Relaxed structures from a DFT study of AlMe3 adsorbed on a free monolayer of MoSe2

They can include metastable forms and reference structures, such as a clean host or a free molecule. Learned potentials proposed many of the starting structures, and made any amorphous part.

A slab (AlC3H9Mo16Se32), relaxed in r2SCAN+rVV10 with the first atom held:
61
Lattice="13.2216 0 0 -6.6108 11.4502 0 0 0 24" pbc="T T F"
Se 1.653 0.954 5
Se 4.958 0.961 4.994
Se 8.262 0.958 4.994
Se 11.569 0.956 4.997
Se 0 3.821 4.994
Se 3.304 3.82 4.993
Se 6.612 3.822 4.994
Se 9.915 3.825 4.993
Se -1.654 6.686 4.994
Se 1.654 6.685 4.995
Se 4.962 6.686 4.998
Se 8.259 6.687 5
Se -3.309 9.549 4.997
Se 0.003 9.547 4.993
Se 6.611 9.547 5.02
Se 3.31 9.55 5
Mo 9.914 1.916 6.648
Mo 4.957 4.773 6.648
Mo -1.649 10.502 6.648
Mo 0 1.914 6.651
Mo 3.305 1.913 6.653
Mo 6.611 1.914 6.651
Mo -1.653 4.776 6.65
Mo 1.653 4.776 6.65
Mo 8.263 4.777 6.653
Mo -3.306 7.639 6.651
Mo 0 7.639 6.65
Mo 3.306 7.639 6.652
Mo 6.61 7.631 6.667
Mo -4.951 10.505 6.666
Mo 1.654 10.501 6.653
Mo 4.952 10.506 6.667
Se 1.653 0.967 8.316
Se 4.959 0.959 8.308
Se 8.264 0.961 8.308
Se 11.563 0.974 8.305
Se 0 3.823 8.308
Se 3.305 3.822 8.308
Se 6.609 3.821 8.309
Se 9.916 3.822 8.308
Se -1.652 6.684 8.308
Se 1.652 6.684 8.308
Se 4.949 6.673 8.306
Se 8.27 6.681 8.317
Se -3.29 9.545 8.305
Se 0 9.547 8.308
Se 3.299 9.544 8.317
Se 6.611 9.548 8.321
H 6.462 6.954 11.036
H -4.278 10.72 11.03
H 4.441 10.987 11.037
H 12.45 0.595 11.266
H 4.847 7.634 11.27
H -4.059 8.982 11.269
Al 6.616 9.553 11.256
C 5.901 7.748 11.535
C -4.685 9.838 11.532
C 5.411 11.076 11.534
H 5.976 7.543 12.612
H -4.544 10.01 12.608
H 5.198 11.116 12.611

A slab (AlC3H9Mo16Se32), relaxed in r2SCAN+rVV10 with the first atom held:
61
Lattice="13.2216 0 0 -6.6108 11.4502 0 0 0 24" pbc="T T F"
Se 1.653 0.954 5
Se 4.955 0.956 4.979
Se 8.267 0.953 4.974
Se 11.573 0.957 4.981
Se 0 3.813 4.978
Se 3.306 3.811 4.981
Se 6.61 3.818 4.974
Se 9.916 3.815 4.974
Se -1.654 6.682 4.974
Se 1.653 6.678 4.976
Se 4.956 6.676 4.974
Se 8.266 6.679 4.974
Se -3.31 9.544 4.981
Se -0.001 9.542 4.976
Se 3.307 9.542 4.976
Se 6.614 9.543 4.978
Mo -0.006 1.913 6.647
Mo 3.313 1.912 6.647
Mo 6.615 1.909 6.628
Mo 9.918 1.908 6.633
Mo -1.655 4.773 6.628
Mo 1.653 4.77 6.633
Mo 4.958 4.77 6.634
Mo 8.264 4.771 6.631
Mo -3.305 7.634 6.634
Mo 0 7.633 6.632
Mo 3.306 7.633 6.632
Mo 6.61 7.63 6.628
Mo -4.958 10.488 6.647
Mo -1.653 10.495 6.633
Mo 1.653 10.496 6.632
Mo 4.959 10.496 6.633
Se 1.653 0.954 8.302
Se 4.974 0.952 8.286
Se 8.264 0.954 8.288
Se 11.563 0.952 8.298
Se -0.006 3.831 8.285
Se 3.307 3.823 8.299
Se 6.613 3.816 8.289
Se 9.917 3.818 8.288
Se -1.653 6.679 8.288
Se 1.653 6.68 8.289
Se 4.959 6.679 8.288
Se 8.262 6.678 8.289
Se -3.3 9.537 8.298
Se 0.001 9.541 8.289
Se 3.305 9.541 8.289
Se 6.602 9.528 8.285
H 4.058 1.978 11.074
H -0.43 2.52 11.077
H -5.262 9.813 11.073
H 4.162 0.216 11.196
Al 1.658 0.953 11.236
H 1.043 3.491 11.2
H 6.38 10.6 11.198
C 3.594 1.093 11.517
C 0.569 2.56 11.52
C -5.798 10.656 11.518
H 3.745 1.18 12.602
H 0.419 2.645 12.605
H -5.796 10.482 12.602

A slab (AlC3H9Mo16Se32), relaxed in r2SCAN+rVV10 with the first atom held:
61
Lattice="13.2216 0 0 -6.6108 11.4502 0 0 0 24" pbc="T T F"
Se 1.653 0.954 5
Se 4.965 0.951 4.995
Se 8.272 0.955 5.002
Se 11.573 0.953 5.02
Se 0.003 3.811 5.002
Se 3.308 3.817 4.993
Se 6.614 3.814 4.993
Se 9.921 3.812 5
Se -1.649 6.676 4.999
Se 1.654 6.676 4.994
Se 4.964 6.678 4.993
Se 8.268 6.682 4.995
Se -3.303 9.541 4.999
Se 0.005 9.541 4.999
Se 3.312 9.543 4.999
Se 6.611 9.543 5.002
Mo 3.313 1.908 6.648
Mo 4.962 4.77 6.65
Mo 8.265 4.772 6.648
Mo 3.308 7.629 6.648
Mo 0.011 1.911 6.667
Mo 6.616 1.907 6.653
Mo 9.914 1.912 6.668
Mo -1.648 4.769 6.656
Mo 1.657 4.769 6.653
Mo -3.302 7.632 6.654
Mo 0.004 7.632 6.654
Mo 6.615 7.633 6.653
Mo -4.955 10.495 6.656
Mo -1.648 10.495 6.654
Mo 1.657 10.495 6.656
Mo 4.962 10.486 6.667
Se 1.673 0.954 8.307
Se 4.962 0.954 8.309
Se 8.26 0.953 8.319
Se 11.573 0.953 8.322
Se 0.008 3.822 8.319
Se 3.312 3.815 8.308
Se 6.614 3.818 8.308
Se 9.911 3.829 8.307
Se -1.649 6.679 8.312
Se 1.658 6.677 8.309
Se 4.961 6.676 8.308
Se 8.266 6.677 8.309
Se -3.301 9.54 8.312
Se 0.004 9.54 8.312
Se 3.303 9.526 8.307
Se 6.618 9.534 8.319
H -1.787 3.552 11.062
H 2.787 10.969 11.068
H -5.923 11.224 11.061
Al 11.58 0.949 11.248
H 0.905 1.52 11.234
H 9.813 2.869 11.234
H 4.191 9.908 11.232
C 0.28 0.674 11.53
C 10.858 2.75 11.53
C 3.772 10.871 11.532
H 0.421 0.546 12.612
H 10.897 2.937 12.612
H 3.595 10.81 12.614

A slab (AlC3H9Mo16Se32), relaxed in r2SCAN+rVV10 with the first atom held:
61
Lattice="13.2216 0 0 -6.6108 11.4502 0 0 0 24" pbc="T T F"
Se 1.653 0.954 5
Se 4.955 0.952 5.001
Se 8.263 0.95 5
Se 11.567 0.951 5.001
Se -0.001 3.815 5.001
Se 3.309 3.817 5.007
Se 6.605 3.817 5.005
Se 9.913 3.815 5.002
Se -1.658 6.677 5
Se 1.654 6.679 5.004
Se 4.956 6.677 5.026
Se 8.257 6.68 5.007
Se -3.306 9.538 5.001
Se -0.001 9.541 5
Se 3.303 9.535 5.006
Se 6.609 9.536 5.004
Mo -0.001 1.906 6.657
Mo 3.304 1.907 6.66
Mo 6.61 1.904 6.655
Mo 9.914 1.906 6.657
Mo -1.655 4.769 6.657
Mo 1.651 4.769 6.658
Mo 4.957 4.761 6.674
Mo 8.261 4.769 6.659
Mo -3.308 7.631 6.66
Mo -0.005 7.632 6.654
Mo 3.296 7.635 6.673
Mo 6.615 7.636 6.673
Mo -4.958 10.496 6.654
Mo -1.654 10.494 6.658
Mo 1.651 10.494 6.659
Mo 4.956 10.494 6.658
Se 1.651 0.952 8.314
Se 4.958 0.951 8.316
Se 8.262 0.952 8.314
Se 11.568 0.953 8.314
Se -0.003 3.814 8.314
Se 3.297 3.811 8.324
Se 6.618 3.803 8.313
Se 9.915 3.814 8.315
Se -1.655 6.677 8.314
Se 1.636 6.675 8.312
Se 4.955 6.679 8.328
Se 8.268 6.675 8.324
Se -3.307 9.541 8.315
Se -0.003 9.539 8.315
Se 3.303 9.548 8.323
Se 6.614 9.554 8.312
H 5.098 4.105 11.045
H 2.619 7.872 11.03
H 7.121 8.136 11.048
H 6.713 4.785 11.277
H 2.396 6.137 11.285
Al 4.945 6.704 11.265
H 5.723 9.195 11.269
C 5.66 4.899 11.544
C 3.024 6.993 11.54
C 6.149 8.227 11.541
H 5.587 4.693 12.621
H 2.886 7.174 12.614
H 6.358 8.269 12.619
